Relaxed structures: P4/mmm Sr2Nb5O9(001) on F-43m BeSe(100)

8 cells of Sr2Nb5O9(001) on 10 of BeSe(100), with [1-10] along [02-1]; the film is strained by −1.6% and −1.6% in the plane and +1.0% along its normal. The learned potential PET-MAD placed the film on the substrate, for up to three pairs of terminations. DFT then relaxed up to 6 Å on each side of the interface, with the rest of the substrate held and the rest of the film rigid, and the same atoms of each slab alone.

The interface (Be70Nb40O72Se70Sr16), relaxed in r2SCAN+rVV10:
268
Lattice="-3.6455 10.9365 0 -10.9365 -3.6455 0 0 0 44.8" pbc="T T F"
Se -5.472 -0.001 6.833
Se -9.117 3.645 6.833
Se -1.826 3.645 6.833
Se -12.763 7.29 6.833
Se -5.472 7.29 6.833
Be -11.416 -0.001 8.383
Be -6.823 -0.001 8.381
Be -4.125 -0.001 8.383
Be -10.468 3.644 8.381
Be -7.77 3.645 8.383
Be -3.177 3.644 8.381
Be -14.114 7.29 8.381
Be -11.416 7.29 8.383
Be -6.823 7.29 8.381
Be -4.125 7.29 8.383
Se -10.936 -1.824 9.538
Se -7.295 -1.823 9.539
Se -10.94 1.822 9.539
Se -7.291 1.821 9.538
Se -3.649 1.822 9.539
Se -10.936 5.466 9.538
Se -7.295 5.468 9.539
Se -3.645 5.466 9.538
Se -7.291 9.112 9.538
Se -3.649 9.113 9.539
Be -9.116 -1.798 10.839
Be -12.761 1.847 10.839
Be -9.115 1.795 10.834
Be -5.47 1.847 10.839
Be -1.824 1.795 10.834
Be -12.761 5.441 10.834
Be -5.47 5.441 10.834
Be -9.116 5.493 10.839
Be -9.115 9.086 10.834
Be -5.47 9.138 10.839
Se -9.113 0 12.129
Se -5.468 -0.004 12.106
Se -1.822 0 12.129
Se -12.758 3.645 12.129
Se -9.113 3.642 12.106
Se -5.468 3.645 12.129
Se -1.822 3.642 12.106
Se -12.758 7.287 12.106
Se -9.113 7.291 12.129
Se -5.468 7.287 12.106
Be -10.937 0 13.396
Be -7.291 0 13.396
Be -3.646 0 13.396
Be 0 0 13.396
Be -10.937 3.646 13.396
Be -7.291 3.646 13.396
Be -3.646 3.646 13.396
Be -10.937 7.291 13.396
Be -7.291 7.291 13.396
Be -3.646 7.291 13.396
Se -10.937 -1.823 14.685
Se -7.291 -1.823 14.685
Se -10.937 1.823 14.685
Se -7.291 1.823 14.685
Se -3.646 1.823 14.685
Se -10.937 5.468 14.685
Se -7.291 5.468 14.685
Se -3.646 5.468 14.685
Se -7.291 9.114 14.685
Se -3.646 9.114 14.685
Be -9.114 -1.823 15.974
Be -5.468 -1.823 15.974
Be -9.114 1.823 15.974
Be -5.468 1.823 15.974
Be -1.823 1.823 15.974
Be -12.759 5.468 15.974
Be -9.114 5.468 15.974
Be -5.468 5.468 15.974
Be -1.823 5.468 15.974
Be -5.468 9.114 15.974
Se -9.114 0 17.263
Se -5.468 0 17.263
Se -1.823 0 17.263
Se -12.759 3.646 17.263
Se -9.114 3.645 17.263
Se -5.468 3.646 17.263
Se -1.823 3.646 17.263
Se -12.759 7.291 17.263
Se -9.114 7.291 17.263
Se -5.468 7.291 17.263
Be -10.937 0 18.552
Be -7.291 0 18.552
Be -3.646 0 18.552
Be 0 0 18.552
Be -10.937 3.646 18.552
Be -7.291 3.646 18.552
Be -3.646 3.646 18.552
Be -10.937 7.291 18.552
Be -7.291 7.291 18.552
Be -3.646 7.291 18.552
Se -10.948 -1.818 19.845
Se -7.292 -1.817 19.814
Se -10.935 1.822 19.832
Se -3.652 1.828 19.833
Se -10.921 5.463 19.839
Se -7.282 5.462 19.829
Se -7.29 9.115 19.838
Se -3.64 9.109 19.814
Se -7.291 1.827 19.873
Se -3.637 5.462 19.87
Be -9.101 -1.81 21.095
Be -5.488 -1.802 21.098
Be -12.722 1.815 21.15
Be -9.146 1.828 21.145
Be -1.851 1.832 21.128
Be -5.489 5.444 21.142
Be -12.764 5.459 21.09
Be -9.083 5.458 21.121
Be -5.445 9.104 21.097
Be -5.439 1.842 21.153
Se -9.126 -0.018 22.429
Se -5.46 -0.002 22.434
Se -1.822 -0.014 22.397
Se -12.743 3.668 22.423
Se -12.753 7.289 22.352
Se -9.102 7.309 22.38
Se -5.465 7.29 22.408
Se -5.464 3.648 22.508
Se -1.809 3.633 22.476
Se -9.125 3.657 22.463
Be -10.917 -3.252 23.496
Be -3.619 -0.503 23.54
Be -7.304 0.454 23.548
Be -10.937 6.897 23.49
Be -3.632 6.85 23.535
Be -7.297 7.77 23.52
Be -10.924 -0.542 23.599
Be -7.322 3.105 23.601
Be -10.947 4.188 23.59
Be -3.608 4.202 23.608
Se -10.817 -1.97 25.116
Se -10.929 5.613 25.11
Se -7.288 9.087 25.13
Se -7.343 1.735 25.18
Se -3.613 5.585 25.179
Nb -11.056 -2.682 27.849
O -7.42 -0.002 27.842
O -4.684 0.901 27.839
O -11.067 1.834 27.812
O -5.597 3.658 27.847
O -6.515 6.413 27.834
O -12.889 7.301 27.823
O -3.781 7.319 27.837
O -10.149 8.195 27.828
O -4.692 10.057 27.825
O -10.143 -0.863 27.863
Nb -5.6 -0.924 27.892
Nb -9.215 0.958 27.868
O -1.961 1.839 27.852
Nb -12.921 2.713 27.858
Nb -3.79 2.724 27.914
O -8.336 2.784 27.879
O -11.992 4.535 27.852
O -2.856 4.527 27.885
Nb -7.406 4.593 27.914
O -9.231 5.478 27.868
Nb -11.075 6.353 27.851
Nb -5.604 8.247 27.879
O -7.426 9.128 27.941
Nb -10.152 -0.896 29.896
Nb -7.42 0.01 29.891
Nb -4.687 0.92 29.897
Nb -11.066 1.835 29.873
Nb -1.947 1.835 29.899
Nb -8.335 2.743 29.915
Nb -5.597 3.658 29.902
Nb -11.981 4.566 29.889
Nb -2.862 4.573 29.916
Nb -9.246 5.479 29.908
Nb -6.509 6.397 29.894
Nb -12.888 7.303 29.876
Nb -3.774 7.304 29.885
Nb -10.155 8.213 29.886
Nb -4.686 10.039 29.882
O -8.331 -1.813 29.992
O -11.974 0.014 30.004
O -2.861 0.015 30.011
O -6.509 1.833 30.001
O -10.159 3.656 30.004
O -13.801 5.482 29.988
O -4.688 5.483 30
O -8.334 7.301 30.014
Nb -7.419 9.126 29.954
Nb -11.063 -2.725 31.934
Nb -5.604 -0.902 31.945
Nb -9.247 0.922 31.94
Nb -12.886 2.747 31.939
Nb -3.774 2.743 31.942
Nb -7.42 4.571 31.942
Nb -11.071 6.392 31.935
Nb -5.591 8.215 31.944
O -10.155 -0.902 32.098
O -7.424 0.013 32.094
O -4.69 0.922 32.096
O -11.066 1.836 32.086
O -1.95 1.833 32.099
O -8.332 2.745 32.107
O -5.597 3.658 32.098
O -11.978 4.57 32.094
O -2.862 4.569 32.108
O -9.245 5.483 32.104
O -6.504 6.391 32.094
O -12.889 7.303 32.086
O -3.77 7.304 32.091
O -10.16 8.214 32.092
O -7.419 9.126 32.134
O -4.681 10.036 32.09
Sr -8.328 -1.805 33.836
Sr -11.973 0.018 33.836
Sr -2.86 0.018 33.836
Sr -6.505 1.841 33.836
Sr -10.151 3.664 33.836
Sr -13.796 5.486 33.836
Sr -4.682 5.486 33.836
Sr -8.328 7.309 33.836
O -11.07 -2.729 34.051
O -5.602 -0.907 34.051
O -9.248 0.916 34.051
O -12.893 2.739 34.051
O -3.779 2.739 34.051
O -7.425 4.562 34.051
O -11.07 6.385 34.051
O -5.602 8.207 34.051
Nb -11.067 -2.717 36.015
O -10.157 -0.899 36.023
Nb -5.599 -0.894 36.015
O -7.42 0.019 36.022
Nb -9.245 0.928 36.015
O -4.689 0.924 36.023
O -11.066 1.841 36.022
O -1.952 1.842 36.022
O -8.334 2.747 36.023
Nb -12.89 2.751 36.015
Nb -3.776 2.751 36.015
O -5.597 3.664 36.022
O -11.98 4.569 36.023
Nb -7.422 4.574 36.015
O -2.866 4.569 36.023
O -9.243 5.487 36.022
Nb -11.067 6.397 36.015
O -6.512 6.392 36.023
O -12.888 7.31 36.022
O -3.775 7.31 36.022
O -10.157 8.215 36.023
Nb -5.599 8.219 36.015
O -7.42 9.132 36.022
O -4.689 10.038 36.023
Sr -8.329 -1.791 37.697
Sr -11.975 0.031 37.697
Sr -2.861 0.031 37.697
Sr -6.506 1.854 37.697
Sr -10.152 3.677 37.697
Sr -13.797 5.5 37.697
Sr -4.684 5.5 37.697
Sr -8.329 7.322 37.697
O -11.073 -2.746 37.989
O -5.605 -0.923 37.989
O -9.25 0.899 37.989
O -12.896 2.722 37.989
O -3.782 2.722 37.989
O -7.428 4.545 37.989
O -11.073 6.368 37.989
O -5.605 8.19 37.989
